Relaxed structures from a DFT study of these cases:
- perovskite SrTiO3 with 5 Ba for Sr in 8 formula units; one quasi-random cell, stress-free
- perovskite BaTiO3; stress-free

They can include metastable forms, forms that only their symmetry keeps from distorting, and reference structures, such as a clean host or a free molecule. Many lattices were held, and may come from another functional. Learned potentials proposed many of the starting structures, and made any amorphous part.

A crystal, started in the perovskite structure (Ba5Sr3Ti8O24), relaxed in PBEsol with the lattice free:
{"group": "Cm", "cell": {"a": 11.196, "b": 11.174, "c": 7.901, "beta": 90.15}, "sites": [["Ba", "2a", 0.0015, 0, 0.4972], ["Ba", "2a", 0.0017, 0.5, 0.9976], ["Ba", "2a", 0.0019, 0.5, 0.4969], ["Ba", "4b", 0.2519, 0.2501, 0.497], ["O", "2a", 0.2434, 0, 0.0029], ["O", "2a", 0.2461, 0, 0.505], ["O", "2a", 0.2477, 0.5, 0.5052], ["O", "2a", 0.2482, 0.5, 0.0029], ["O", "4b", 0.1198, 0.1248, 0.2458], ["O", "4b", 0.12, 0.1248, 0.7597], ["O", "4b", 0.1217, 0.3725, 0.2477], ["O", "4b", 0.1223, 0.3721, 0.7571], ["O", "4b", 0.3688, 0.1255, 0.7571], ["O", "4b", 0.369, 0.1252, 0.2473], ["O", "4b", 0.3709, 0.3759, 0.2467], ["O", "4b", 0.3712, 0.3761, 0.759], ["O", "4b", 0.4942, 0.2525, 0.0029], ["O", "4b", 0.4972, 0.2509, 0.5051], ["Sr", "2a", 0.0044, 0, 0.9952], ["Sr", "4b", 0.2549, 0.2502, 0.9952], ["Ti", "2a", 0.2548, 0, 0.2392], ["Ti", "2a", 0.2554, 0, 0.746], ["Ti", "2a", 0.2572, 0.5, 0.2392], ["Ti", "2a", 0.2576, 0.5, 0.7468], ["Ti", "4b", 0.0063, 0.2486, 0.2393], ["Ti", "4b", 0.0068, 0.2488, 0.7465]]}

A crystal, started in the perovskite structure (Ba5Sr3Ti8O24), relaxed in r2SCAN+rVV10 with the lattice free:
{"group": "Cm", "cell": {"a": 11.224, "b": 11.202, "c": 7.926, "beta": 90.16}, "sites": [["Ba", "2a", 0.0014, 0, 0.4973], ["Ba", "2a", 0.0014, 0.5, 0.9976], ["Ba", "2a", 0.0017, 0.5, 0.4971], ["Ba", "4b", 0.2517, 0.2501, 0.4972], ["O", "2a", 0.2433, 0, 0.0032], ["O", "2a", 0.2463, 0, 0.5057], ["O", "2a", 0.2481, 0.5, 0.5058], ["O", "2a", 0.2487, 0.5, 0.0032], ["O", "4b", 0.1198, 0.1249, 0.2452], ["O", "4b", 0.1199, 0.125, 0.7601], ["O", "4b", 0.1219, 0.3721, 0.247], ["O", "4b", 0.1224, 0.3717, 0.7574], ["O", "4b", 0.3687, 0.1254, 0.7574], ["O", "4b", 0.3688, 0.1251, 0.2467], ["O", "4b", 0.371, 0.3762, 0.2459], ["O", "4b", 0.3713, 0.3764, 0.7595], ["O", "4b", 0.4946, 0.2528, 0.0032], ["O", "4b", 0.4975, 0.2509, 0.5057], ["Sr", "2a", 0.0037, 0, 0.9956], ["Sr", "4b", 0.2542, 0.2501, 0.9956], ["Ti", "2a", 0.2548, 0, 0.2385], ["Ti", "2a", 0.2553, 0, 0.7461], ["Ti", "2a", 0.2574, 0.5, 0.2385], ["Ti", "2a", 0.2578, 0.5, 0.7468], ["Ti", "4b", 0.0063, 0.2485, 0.2386], ["Ti", "4b", 0.0069, 0.2487, 0.7466]]}

A crystal, started in the perovskite structure (Ba5Sr3Ti8O24), relaxed in LDA with the lattice free:
{"group": "Cm", "cell": {"a": 11.076, "b": 11.066, "c": 7.819, "beta": 90.06}, "sites": [["Ba", "2a", 0.0008, 0, 0.4981], ["Ba", "2a", 0.0009, 0.5, 0.9984], ["Ba", "2a", 0.001, 0.5, 0.4979], ["Ba", "4b", 0.251, 0.2501, 0.498], ["O", "2a", 0.2442, 0, 0.0016], ["O", "2a", 0.2467, 0, 0.5029], ["O", "2a", 0.2483, 0.5, 0.503], ["O", "2a", 0.2493, 0.5, 0.0016], ["O", "4b", 0.1211, 0.1245, 0.2447], ["O", "4b", 0.1211, 0.1245, 0.7589], ["O", "4b", 0.1231, 0.3729, 0.2466], ["O", "4b", 0.1235, 0.3726, 0.7563], ["O", "4b", 0.37, 0.1261, 0.7563], ["O", "4b", 0.3702, 0.1258, 0.2465], ["O", "4b", 0.3722, 0.3756, 0.2454], ["O", "4b", 0.3723, 0.3758, 0.7582], ["O", "4b", 0.4953, 0.2526, 0.0016], ["O", "4b", 0.4978, 0.2508, 0.5029], ["Sr", "2a", 0.0028, 0, 0.9969], ["Sr", "4b", 0.2533, 0.2502, 0.9969], ["Ti", "2a", 0.2528, 0, 0.2418], ["Ti", "2a", 0.2532, 0, 0.7485], ["Ti", "2a", 0.2552, 0.5, 0.2417], ["Ti", "2a", 0.2554, 0.5, 0.749], ["Ti", "4b", 0.0042, 0.2487, 0.2418], ["Ti", "4b", 0.0045, 0.2488, 0.7488]]}
